Relaxed structures from a DFT study of interstitial H in amorphous In-Ga-Zn oxide (In:Ga:Zn = 1:1:2)

They can include metastable forms and reference structures, such as a clean host or a free molecule. Learned potentials proposed many of the starting structures, and made any amorphous part.

A periodic cell (Ga18HIn18O90Zn36, charge +1), relaxed in r2SCAN:
163
Lattice="12.7258 0 0 0 12.7258 0 0 0 12.7258" pbc="T T T"
Zn 6.236 10.155 0.038
In 3.495 2.223 0.142
In 6.555 5.987 0.076
O 7.209 11.777 0.084
O 4.373 4.103 0.202
Zn 10.793 7.329 0.167
Ga 0.677 8.855 0.242
O 12.461 1.047 0.343
O 9.935 2.469 0.434
O 9.989 12.225 0.419
Zn 0.738 5.583 0.552
O 7.597 7.788 0.588
O 12.349 10.34 0.74
O 2.335 8.428 0.788
Ga 8.321 3.144 1.021
O 12.584 7.351 0.985
O 7.023 1.818 1.133
In 0.961 12.139 1.068
O 12.284 4.289 1.341
O 2.21 1.187 1.41
Zn 3.573 9.708 1.506
O 2.519 5.515 1.565
Zn 8.485 11.594 1.574
Zn 10.788 0.882 1.672
Zn 0.428 2.498 1.744
O 9.5 9.761 1.654
O 5.592 9.732 1.874
O 5.618 5.862 2.011
Ga 8.782 8.093 2.017
Ga 4.171 4.683 2.077
O 10.242 6.91 2.131
Zn 10.701 4.957 2.345
Zn 2.362 7.254 2.398
O 2.377 10.972 2.39
O 4.3 2.79 2.534
O 8.929 4.084 2.503
In 11.2 10.638 2.584
Zn 5.865 1.562 2.673
O 4.945 12.637 2.722
Zn 3.086 0.059 2.826
Zn 12.038 7.481 2.887
In 5.72 7.762 2.895
O 11.673 1.944 2.986
O 12.723 12.086 2.965
O 10 12.248 3.13
O 3.726 8.272 3.24
Ga 5.764 11.078 3.181
O 7.492 11.627 3.294
O 1.429 2.845 3.523
O 7.714 7.948 3.473
O 11.991 9.15 3.787
O 0.997 6.847 3.888
Ga 3.224 2.944 4.027
O 3.461 4.821 3.995
O 6.96 2.277 4.051
Ga 8.05 3.819 4.053
Zn 0.251 1.008 4.211
In 1.011 4.775 4.152
O 11.541 4.802 4.193
In 1.137 10.735 4.213
Ga 8.916 11.605 4.434
Zn 10.936 2.896 4.457
O 2.083 0.031 4.561
O 5.27 10.36 4.758
O 7.163 5.067 4.959
O 5.572 7.377 5.089
O 9.179 2.889 5.277
In 3.984 8.797 5.323
Zn 4.421 5.824 5.371
In 7.697 7.047 5.374
O 1.94 9.269 5.449
Ga 7.813 1.566 5.483
O 9.387 10.186 5.468
O 3.365 2.301 5.713
Zn 10.997 5.829 5.708
Ga 1.348 7.498 5.694
O 12.361 10.943 5.699
O 11.992 1.857 5.844
O 8.769 0.067 5.915
O 9.768 7.269 5.851
In 11.237 9.143 5.864
Ga 3.047 0.505 6.061
O 1.305 4.523 6.179
O 2.988 7.013 6.419
O 12.384 7.335 6.414
O 4.798 0.041 6.497
Zn 5.693 11.093 6.477
Zn 6.579 4.06 6.599
Zn 10.509 1.028 6.718
O 4.864 4.78 6.905
O 6.838 2.109 6.967
Zn 0.031 3.274 7
In 3.025 3.789 7.285
O 4.434 9.688 7.269
Zn 0.211 11.705 7.33
O 11.132 4.547 7.356
In 9.135 10.935 7.43
O 2.019 12.599 7.443
O 7.486 7.453 7.462
H 8.288 2.156 7.598
O 8.047 4.802 7.675
O 7.077 10.434 7.678
Ga 5.474 1.112 7.842
Zn 9.356 7.647 7.812
O 11.041 12.263 7.817
Zn 6.087 8.709 7.86
O 10.394 9.32 7.99
O 9.183 2.05 8.054
Zn 12.016 6.259 8.147
Ga 9.572 3.955 8.184
O 1.322 2.853 8.414
Zn 3.377 6.728 8.393
In 2.848 10.31 8.383
O 4.092 2.132 8.456
O 0.828 10.332 8.598
In 6.724 5.89 8.941
O 0.873 6.11 9.047
O 5.237 7.344 8.99
O 6.333 0.165 9.134
O 3.25 4.903 9.148
In 2.347 1.089 9.247
O 10.499 6.928 9.247
Zn 8.088 0.924 9.411
O 8.86 11.827 9.378
O 2.911 8.46 9.616
Zn 6.928 11.079 9.591
Ga 10.685 12.254 9.617
O 3.384 11.87 9.76
O 6.158 4.144 9.939
Zn 11.041 8.901 9.916
Zn 4.397 3.512 9.986
O 9.446 4.093 10.015
In 1.379 4.289 10.081
O 0.601 0.322 10.154
Zn 1.357 7.412 10.359
O 10.704 1.098 10.525
Ga 9.632 5.861 10.539
O 7.91 6.585 10.619
O 11.322 10.846 10.576
In 0.71 10.924 10.57
In 4.698 8.483 10.747
Zn 7.703 3.504 10.82
O 6.682 9.538 10.769
O 2.836 2.583 10.885
O 0.305 8.829 11.138
O 7.736 1.538 11.229
Ga 12.405 1.474 11.246
O 12.589 3.284 11.175
Zn 8.126 8.378 11.443
O 1.66 5.819 11.6
Ga 3.724 11.754 11.559
O 10.035 8.687 11.674
Zn 9.468 0.944 11.99
O 10.619 5.662 12.029
O 4.892 6.891 12.011
O 4.386 10.131 12.114
O 1.978 11.445 12.134
O 4.689 0.539 12.206
Ga 6.54 0.699 12.443
Zn 11.17 3.852 12.378
Zn 3.403 5.754 12.359
Zn 10.536 10.476 12.415
O 7.751 4.382 12.554

A periodic cell (Ga18HIn18O90Zn36, charge +1), relaxed in HSE06:
163
Lattice="12.7258 0 0 0 12.7258 0 0 0 12.7258" pbc="T T T"
Zn 6.205 10.184 0.039
In 3.477 2.199 0.104
In 6.562 5.993 0.122
O 7.199 11.786 0.098
O 4.349 4.057 0.232
Zn 10.799 7.324 0.16
Ga 0.688 8.867 0.248
O 12.471 1.044 0.348
O 9.926 2.474 0.429
O 9.986 12.221 0.408
Zn 0.751 5.595 0.559
O 7.62 7.766 0.595
O 12.358 10.349 0.744
O 2.33 8.439 0.821
Ga 8.316 3.144 1.021
O 12.588 7.364 0.979
O 7.015 1.826 1.131
In 0.971 12.148 1.074
O 12.278 4.298 1.326
O 2.223 1.193 1.404
O 2.531 5.521 1.559
Zn 3.565 9.697 1.563
Zn 8.495 11.575 1.569
Zn 10.794 0.877 1.667
O 9.51 9.748 1.664
Zn 0.412 2.512 1.751
O 5.585 9.729 1.883
O 5.59 5.868 2.017
Ga 8.788 8.088 2.028
Ga 4.158 4.665 2.088
O 10.247 6.911 2.124
Zn 10.697 4.958 2.344
Zn 2.369 7.244 2.412
O 2.372 10.99 2.399
O 8.921 4.081 2.501
O 4.31 2.802 2.594
In 11.208 10.636 2.574
Zn 5.861 1.571 2.681
O 4.957 12.634 2.747
Zn 3.099 0.066 2.826
Zn 12.039 7.495 2.878
In 5.719 7.757 2.913
O 11.669 1.94 2.989
O 12.724 12.082 2.96
O 10.006 12.232 3.117
O 3.738 8.264 3.248
Ga 5.774 11.074 3.19
O 7.505 11.596 3.295
O 1.42 2.867 3.525
O 7.707 7.919 3.471
O 11.972 9.158 3.785
O 0.989 6.84 3.889
O 6.986 2.264 4.047
Ga 3.207 2.966 4.049
O 3.423 4.84 3.997
Ga 8.05 3.813 4.052
Zn 0.253 1.019 4.211
In 1 4.78 4.176
O 11.541 4.804 4.189
In 1.137 10.76 4.215
Ga 8.925 11.611 4.427
Zn 10.942 2.899 4.464
O 2.082 0.04 4.562
O 5.277 10.35 4.762
O 7.167 5.059 4.957
O 5.568 7.378 5.094
O 9.18 2.898 5.278
In 3.985 8.804 5.32
Zn 4.391 5.839 5.373
In 7.691 7.028 5.37
O 1.951 9.271 5.394
Ga 7.823 1.577 5.492
O 9.407 10.209 5.472
O 3.34 2.309 5.721
Zn 10.989 5.829 5.705
Ga 1.342 7.522 5.676
O 12.388 10.921 5.713
O 11.984 1.862 5.85
O 9.76 7.268 5.828
O 8.774 0.074 5.901
In 11.238 9.155 5.854
Ga 3.028 0.518 6.069
O 1.295 4.518 6.187
O 2.974 7.039 6.418
O 12.384 7.353 6.404
O 4.773 0.04 6.503
Zn 5.672 11.095 6.482
Zn 6.553 4.063 6.6
Zn 10.508 1.019 6.721
O 4.826 4.764 6.881
O 6.828 2.105 6.96
Zn 0.021 3.273 7.012
In 3.004 3.782 7.288
O 4.426 9.679 7.271
Zn 0.231 11.699 7.34
O 11.114 4.556 7.352
O 7.493 7.445 7.443
In 9.132 10.934 7.422
O 1.983 12.667 7.444
H 8.28 2.161 7.601
O 8.027 4.802 7.672
O 7.08 10.432 7.666
Ga 5.464 1.109 7.835
Zn 9.363 7.65 7.783
Zn 6.098 8.699 7.836
O 11.046 12.259 7.816
O 10.385 9.329 7.974
O 9.169 2.057 8.052
Zn 12.023 6.266 8.133
Ga 9.554 3.961 8.172
O 1.314 2.864 8.426
Zn 3.414 6.719 8.383
In 2.882 10.258 8.445
O 4.085 2.124 8.452
O 0.875 10.34 8.613
In 6.754 5.899 8.958
O 5.267 7.341 8.99
O 6.329 0.155 9.115
O 3.232 4.902 9.132
O 0.836 6.097 9.091
In 2.335 1.096 9.24
O 10.502 6.941 9.228
Zn 8.074 0.916 9.412
O 8.865 11.827 9.36
O 2.949 8.424 9.632
Zn 6.937 11.067 9.577
Ga 10.686 12.249 9.609
O 3.375 11.861 9.755
Zn 4.396 3.518 9.948
O 6.16 4.153 9.921
Zn 11.019 8.908 9.902
O 9.432 4.109 9.996
In 1.373 4.289 10.084
O 0.613 0.322 10.17
Zn 1.37 7.401 10.379
O 10.712 1.079 10.53
Ga 9.65 5.869 10.517
O 7.939 6.597 10.599
O 11.334 10.843 10.558
In 0.713 10.932 10.574
Zn 7.693 3.52 10.829
In 4.733 8.454 10.757
O 6.689 9.534 10.776
O 2.838 2.575 10.869
O 0.347 8.847 11.149
O 7.727 1.539 11.227
O 12.593 3.271 11.171
Ga 12.407 1.466 11.252
Zn 8.132 8.371 11.454
O 1.681 5.799 11.605
Ga 3.717 11.743 11.552
O 10.044 8.694 11.67
Zn 9.467 0.952 11.988
O 10.618 5.664 12.012
O 4.918 6.851 11.994
O 4.384 10.119 12.077
O 1.974 11.457 12.135
O 4.688 0.528 12.199
Ga 6.537 0.705 12.449
Zn 11.177 3.857 12.367
Zn 3.421 5.726 12.37
Zn 10.559 10.481 12.406
O 7.724 4.383 12.568

A periodic cell (Ga18HIn18O90Zn36, charge -1), relaxed in r2SCAN:
163
Lattice="12.7258 0 0 0 12.7258 0 0 0 12.7258" pbc="T T T"
Zn 10.843 7.38 0.148
In 3.535 2.257 0.164
O 4.421 4.127 0.179
Ga 0.726 8.873 0.257
O 12.522 1.051 0.353
O 9.969 2.444 0.378
O 10.02 12.235 0.377
Zn 0.748 5.593 0.542
O 7.622 7.835 0.549
O 2.361 8.405 0.842
O 12.397 10.365 0.755
O 12.608 7.378 0.989
Ga 8.386 3.08 1.08
In 1.003 12.152 1.079
O 7.06 1.768 1.17
O 12.268 4.317 1.34
O 2.242 1.209 1.416
Zn 8.531 11.53 1.427
O 2.545 5.518 1.52
Zn 3.57 9.702 1.507
Zn 10.816 0.879 1.613
O 9.616 9.729 1.597
Zn 0.462 2.542 1.725
O 5.471 6.093 1.762
O 5.548 9.748 1.804
Ga 4.227 4.721 2.038
Ga 8.828 8.098 1.962
O 10.251 6.872 2.109
Zn 10.662 4.925 2.363
O 2.45 11.02 2.382
O 4.309 2.784 2.503
Zn 2.41 7.191 2.467
In 11.21 10.673 2.646
O 9.091 3.744 2.671
Zn 3.154 0.122 2.815
Zn 5.931 1.634 2.777
In 5.75 7.818 2.845
O 5.019 12.686 2.818
O 11.749 1.894 2.928
Zn 12.042 7.475 2.888
H 6.466 4.64 2.968
O 0.042 12.076 2.977
Ga 5.781 11.073 3.13
O 7.555 11.361 3.061
O 9.993 12.281 3.181
O 3.755 8.274 3.281
O 7.757 7.928 3.414
O 1.449 2.993 3.477
Ga 7.609 4.014 3.776
O 12.045 9.148 3.766
O 3.677 4.883 3.933
O 0.986 6.786 3.913
Ga 3.226 3.074 3.997
Zn 0.277 1 4.235
O 6.99 2.304 4.237
In 1.211 10.742 4.203
Zn 10.751 2.718 4.286
In 0.706 4.734 4.286
O 11.32 4.689 4.263
Ga 8.802 11.565 4.37
O 2.141 0.059 4.533
O 5.438 10.314 4.733
O 5.689 7.307 5.026
O 8.124 4.977 5.257
In 7.789 7.12 5.349
In 4.098 8.808 5.335
Zn 4.48 5.821 5.4
O 2.053 9.28 5.409
O 9.492 10.201 5.395
O 9.483 2.185 5.55
Ga 7.813 1.498 5.674
O 3.371 2.366 5.674
Zn 10.161 5.282 5.75
Ga 1.423 7.519 5.686
O 12.45 10.931 5.676
O 12.232 1.904 5.814
O 7.978 12.391 5.843
O 9.856 7.229 5.866
In 11.31 9.127 5.864
Ga 3.076 0.56 6.034
O 1.375 4.609 6.221
O 3.092 7.026 6.392
Zn 5.918 11.203 6.388
O 4.788 0.035 6.521
O 12.552 7.53 6.537
Zn 6.837 4.039 6.718
Zn 10.678 1.293 6.84
O 5.067 4.743 6.861
Zn 0.087 3.319 7.009
O 6.836 2.116 7.111
O 4.506 9.75 7.231
In 3.128 3.818 7.276
In 9.143 11.001 7.338
Zn 0.23 11.764 7.29
O 11.069 4.473 7.387
O 7.519 7.422 7.446
O 2.046 12.658 7.42
O 7.129 10.4 7.711
O 11.061 12.306 7.725
Zn 9.394 7.655 7.787
Zn 6.15 8.742 7.848
Ga 5.469 1.107 7.867
O 8.158 4.765 7.939
Zn 12.012 6.245 7.94
O 10.377 9.365 7.95
O 9.482 1.938 8.282
In 2.893 10.385 8.295
O 1.382 2.9 8.417
Ga 9.62 3.739 8.392
Zn 3.412 6.796 8.377
O 4.126 2.186 8.481
O 0.88 10.396 8.561
O 5.275 7.384 8.937
In 6.748 5.921 8.988
O 3.29 4.961 9.093
O 0.756 6.079 9.069
O 6.325 0.169 9.174
In 2.385 1.138 9.235
Zn 8.058 1.053 9.187
O 10.535 6.955 9.213
O 8.876 11.881 9.308
O 2.908 8.474 9.531
Ga 10.681 12.31 9.534
Zn 7.009 11.117 9.6
O 3.407 11.908 9.732
Zn 11.011 8.953 9.832
Zn 4.422 3.583 10.033
In 1.395 4.324 10.073
O 0.683 0.357 10.161
O 9.532 4.077 10.213
O 6.16 4.28 10.154
Zn 1.319 7.422 10.296
Ga 9.704 5.897 10.513
O 11.356 10.878 10.491
In 0.748 10.953 10.537
O 10.807 1.045 10.587
O 7.958 6.596 10.666
In 4.699 8.533 10.667
O 6.716 9.538 10.739
O 2.873 2.634 10.899
Zn 7.742 3.532 10.923
O 7.727 1.554 11.181
O 12.639 3.293 11.202
O 0.392 8.878 11.154
Ga 12.471 1.479 11.267
Zn 8.18 8.427 11.422
Ga 3.742 11.789 11.53
O 1.687 5.856 11.585
O 10.088 8.727 11.631
O 4.915 6.883 11.829
Zn 9.449 0.944 11.907
O 10.709 5.727 12.001
O 4.394 10.147 12.038
O 2.007 11.468 12.126
O 4.705 0.554 12.223
Zn 11.151 3.877 12.322
Ga 6.567 0.716 12.414
Zn 3.43 5.824 12.376
Zn 10.655 10.506 12.371
O 7.806 4.396 12.696
In 6.586 6.021 12.66
Zn 6.237 10.155 12.705
O 7.231 11.768 12.684

A periodic cell (Ga18HIn18O90Zn36, charge -1), relaxed in HSE06:
163
Lattice="12.7258 0 0 0 12.7258 0 0 0 12.7258" pbc="T T T"
In 3.524 2.236 0.132
Zn 10.852 7.372 0.142
O 4.409 4.086 0.199
Ga 0.742 8.884 0.265
O 12.531 1.048 0.354
O 9.961 2.45 0.373
O 10.019 12.23 0.368
Zn 0.765 5.604 0.546
O 7.649 7.813 0.562
O 12.408 10.372 0.754
O 2.359 8.414 0.88
O 12.615 7.388 0.983
Ga 8.378 3.086 1.068
In 1.014 12.161 1.083
O 7.056 1.777 1.169
O 12.267 4.324 1.324
O 2.255 1.215 1.408
Zn 8.545 11.522 1.444
O 2.559 5.512 1.512
Zn 10.823 0.88 1.605
Zn 3.558 9.677 1.612
O 9.625 9.718 1.607
Zn 0.45 2.554 1.734
O 5.471 6.085 1.77
O 5.545 9.742 1.819
Ga 4.231 4.7 2.041
Ga 8.84 8.094 1.98
O 10.262 6.876 2.106
Zn 10.662 4.922 2.364
O 2.441 11.037 2.399
O 4.308 2.784 2.542
Zn 2.416 7.167 2.478
O 9.069 3.779 2.64
In 11.222 10.667 2.629
Zn 3.168 0.131 2.816
Zn 5.929 1.638 2.785
O 5.032 12.678 2.822
O 11.749 1.888 2.933
Zn 12.045 7.49 2.883
In 5.758 7.803 2.851
H 6.437 4.614 2.991
O 0.042 12.07 2.969
Ga 5.793 11.07 3.141
O 7.565 11.334 3.085
O 9.995 12.258 3.154
O 3.773 8.255 3.28
O 7.753 7.903 3.415
O 1.442 3.023 3.48
Ga 7.612 4.003 3.774
O 12.03 9.158 3.767
O 3.66 4.901 3.923
O 0.979 6.78 3.916
Ga 3.215 3.097 4.008
Zn 0.286 1.007 4.235
O 7.024 2.288 4.228
In 1.208 10.769 4.208
Zn 10.798 2.717 4.325
In 0.698 4.743 4.304
O 11.326 4.692 4.261
Ga 8.823 11.566 4.371
O 2.139 0.073 4.532
O 5.408 10.322 4.738
O 5.689 7.319 5.028
O 8.107 4.98 5.247
In 7.783 7.101 5.345
In 4.09 8.809 5.326
O 2.057 9.277 5.348
Zn 4.465 5.837 5.387
O 9.51 10.209 5.398
O 9.489 2.24 5.571
Ga 7.839 1.514 5.679
O 3.349 2.378 5.674
Zn 10.145 5.275 5.741
Ga 1.414 7.542 5.671
O 12.476 10.919 5.692
O 12.223 1.912 5.815
O 9.846 7.223 5.849
O 8.063 12.42 5.847
In 11.314 9.145 5.86
Ga 3.054 0.581 6.042
O 1.366 4.607 6.224
O 3.079 7.05 6.384
Zn 5.848 11.186 6.413
O 4.761 0.039 6.526
O 12.551 7.554 6.533
Zn 6.792 4.039 6.728
Zn 10.666 1.295 6.849
O 5.02 4.734 6.834
Zn 0.078 3.324 7.02
O 6.817 2.114 7.087
O 4.489 9.728 7.234
In 3.106 3.812 7.274
In 9.132 11.008 7.324
Zn 0.248 11.768 7.302
O 2.006 0.007 7.418
O 11.053 4.483 7.386
O 7.52 7.415 7.431
O 7.118 10.404 7.69
O 11.067 12.309 7.726
Zn 9.398 7.66 7.756
Zn 6.16 8.729 7.829
Ga 5.462 1.109 7.858
O 8.136 4.766 7.919
Zn 12.012 6.257 7.939
O 10.36 9.377 7.935
O 9.467 1.946 8.288
O 1.372 2.913 8.427
Ga 9.598 3.746 8.373
Zn 3.453 6.784 8.361
In 2.923 10.326 8.368
O 4.111 2.176 8.468
O 0.924 10.408 8.577
O 5.305 7.377 8.946
In 6.78 5.928 9.008
O 3.267 4.96 9.076
O 0.717 6.074 9.108
O 6.324 0.162 9.15
Zn 8.056 1.039 9.194
In 2.369 1.144 9.227
O 10.521 6.969 9.201
O 8.88 11.87 9.293
O 2.948 8.441 9.546
Ga 10.681 12.299 9.525
Zn 7.013 11.108 9.582
O 3.402 11.904 9.723
Zn 10.975 8.962 9.816
Zn 4.413 3.582 9.991
In 1.383 4.326 10.071
O 6.16 4.263 10.099
O 0.694 0.355 10.177
O 9.507 4.095 10.186
Zn 1.336 7.412 10.313
Ga 9.71 5.902 10.5
O 11.366 10.871 10.477
In 0.747 10.96 10.546
O 10.812 1.023 10.586
O 7.971 6.603 10.665
In 4.736 8.502 10.681
O 6.728 9.538 10.746
O 2.875 2.625 10.886
Zn 7.725 3.533 10.914
O 7.72 1.547 11.185
O 12.64 3.28 11.193
O 0.444 8.894 11.168
Ga 12.47 1.471 11.269
Zn 8.185 8.424 11.44
Ga 3.736 11.781 11.519
O 1.71 5.836 11.585
O 10.096 8.733 11.63
O 4.943 6.852 11.829
Zn 9.453 0.949 11.906
O 10.699 5.724 11.991
O 4.399 10.14 11.986
O 2.007 11.483 12.127
O 4.706 0.544 12.213
Zn 11.164 3.881 12.317
Ga 6.565 0.718 12.427
Zn 3.453 5.79 12.378
Zn 10.672 10.511 12.364
O 7.775 4.389 12.684
In 6.606 6.033 12.7
Zn 6.202 10.188 12.708
O 7.221 11.776 12.723

A periodic cell (Ga18HIn18O90Zn36, charge -1), relaxed in r2SCAN:
163
Lattice="12.7258 0 0 0 12.7258 0 0 0 12.7258" pbc="T T T"
In 6.511 5.928 0.02
Zn 6.253 10.2 0.022
O 7.26 11.795 0.028
O 4.447 4.233 0.094
Zn 10.804 7.286 0.137
In 3.599 2.288 0.226
Ga 0.681 8.856 0.262
O 12.498 1.049 0.412
O 9.95 2.451 0.436
O 10.009 12.223 0.395
Zn 0.758 5.576 0.593
O 7.63 7.713 0.567
O 12.371 10.351 0.746
O 2.334 8.465 0.842
Ga 8.339 3.145 1.016
O 12.587 7.345 0.987
O 7.062 1.81 1.135
In 1.045 12.155 1.127
O 12.288 4.28 1.342
O 2.292 1.176 1.438
Zn 3.595 9.74 1.531
Zn 8.509 11.587 1.547
O 2.551 5.527 1.594
O 9.521 9.726 1.626
Zn 10.811 0.883 1.681
Zn 0.464 2.496 1.777
O 5.632 9.688 1.839
O 5.649 5.876 1.997
Ga 8.801 8.051 1.993
Ga 4.211 4.708 2.069
O 10.261 6.865 2.112
O 4.421 2.861 2.345
Zn 10.716 4.918 2.387
Zn 2.37 7.271 2.425
O 5.065 12.566 2.388
O 8.926 4.062 2.52
O 2.459 11.03 2.462
In 11.199 10.623 2.582
Zn 5.946 1.517 2.752
Zn 3.222 0.105 2.937
Zn 12.053 7.434 2.898
In 5.753 7.759 2.868
O 11.693 1.942 3.029
O 12.723 12.052 2.969
Ga 5.79 11.072 3.12
O 10.007 12.26 3.094
O 3.76 8.281 3.23
O 7.536 11.525 3.259
O 1.512 2.829 3.49
O 7.746 7.898 3.462
O 11.971 9.116 3.775
O 1.032 6.812 3.897
Ga 3.347 2.742 4
O 3.541 4.691 4.021
H 4.024 1.232 4.059
Ga 8.018 3.742 4.057
Zn 0.273 1.009 4.234
O 7.117 2.11 4.159
In 1.141 4.726 4.194
O 11.621 4.8 4.185
In 1.137 10.74 4.243
Ga 8.917 11.688 4.431
Zn 10.967 2.91 4.503
O 5.203 10.461 4.721
O 1.965 12.711 4.673
O 7.048 5.01 4.885
O 5.575 7.387 5.066
O 9.231 3.059 5.345
Zn 4.431 5.815 5.348
In 3.993 8.821 5.305
In 7.687 6.961 5.353
O 1.94 9.236 5.418
O 9.4 10.226 5.428
Zn 11.022 5.811 5.69
Ga 1.346 7.466 5.712
O 12.359 10.897 5.728
Ga 7.976 1.707 5.834
O 9.758 7.234 5.817
In 11.205 9.133 5.842
O 8.794 0.068 5.945
O 12.056 1.904 5.875
O 3.063 2.423 5.866
Ga 2.918 0.599 6.128
O 1.251 4.701 6.255
O 3.011 7.034 6.418
O 12.372 7.352 6.419
Zn 5.643 11.173 6.457
O 4.64 0.057 6.597
Zn 6.483 4.071 6.585
Zn 10.662 1.109 6.897
O 6.633 2.18 6.977
Zn 0.028 3.36 7.035
O 4.836 4.912 6.995
O 4.426 9.718 7.249
O 11.085 4.564 7.337
In 2.98 3.89 7.363
O 7.472 7.486 7.41
In 9.133 11.003 7.383
Zn 0.218 11.664 7.354
O 1.951 12.636 7.54
O 7.999 4.847 7.584
O 7.057 10.506 7.641
Zn 9.337 7.656 7.77
Zn 6.117 8.776 7.833
Ga 5.381 1.15 7.888
O 9.255 2.008 7.902
O 11.097 12.238 7.859
Ga 9.47 3.854 8.044
O 10.343 9.343 7.965
Zn 11.975 6.236 8.132
Zn 3.466 6.775 8.376
In 2.873 10.379 8.401
O 1.278 2.924 8.484
O 4.053 2.205 8.56
O 0.855 10.313 8.638
In 6.719 5.906 8.898
O 5.282 7.414 8.987
O 6.348 0.216 9.111
O 0.775 6.109 9.123
Zn 8.094 1.073 9.176
O 3.224 4.991 9.218
O 10.47 6.959 9.217
In 2.326 1.154 9.311
O 8.851 11.898 9.332
O 2.938 8.487 9.61
Zn 6.963 11.153 9.587
Ga 10.662 12.262 9.641
O 3.41 11.917 9.779
O 9.375 4.092 9.896
Zn 10.977 8.915 9.88
O 6.131 4.236 10.006
Zn 4.369 3.588 10.086
O 0.633 0.331 10.241
In 1.351 4.326 10.156
Zn 1.367 7.448 10.333
Ga 9.615 5.831 10.462
O 10.741 1.088 10.568
O 7.911 6.597 10.573
O 11.313 10.832 10.568
In 0.708 10.93 10.605
In 4.73 8.545 10.734
Zn 7.693 3.49 10.788
O 6.717 9.579 10.754
O 2.813 2.645 10.98
O 7.745 1.531 11.152
O 12.583 3.282 11.23
O 0.341 8.849 11.165
Ga 12.416 1.472 11.319
Zn 8.124 8.358 11.447
O 1.653 5.879 11.641
Ga 3.738 11.811 11.58
O 10.044 8.675 11.666
Zn 9.433 0.935 11.966
O 10.617 5.645 11.952
O 4.898 6.99 12.04
O 4.723 0.608 12.146
O 4.408 10.18 12.112
O 2.003 11.447 12.162
Ga 6.567 0.721 12.419
Zn 11.157 3.859 12.402
Zn 3.406 5.839 12.351
Zn 10.554 10.459 12.42
O 7.789 4.375 12.531
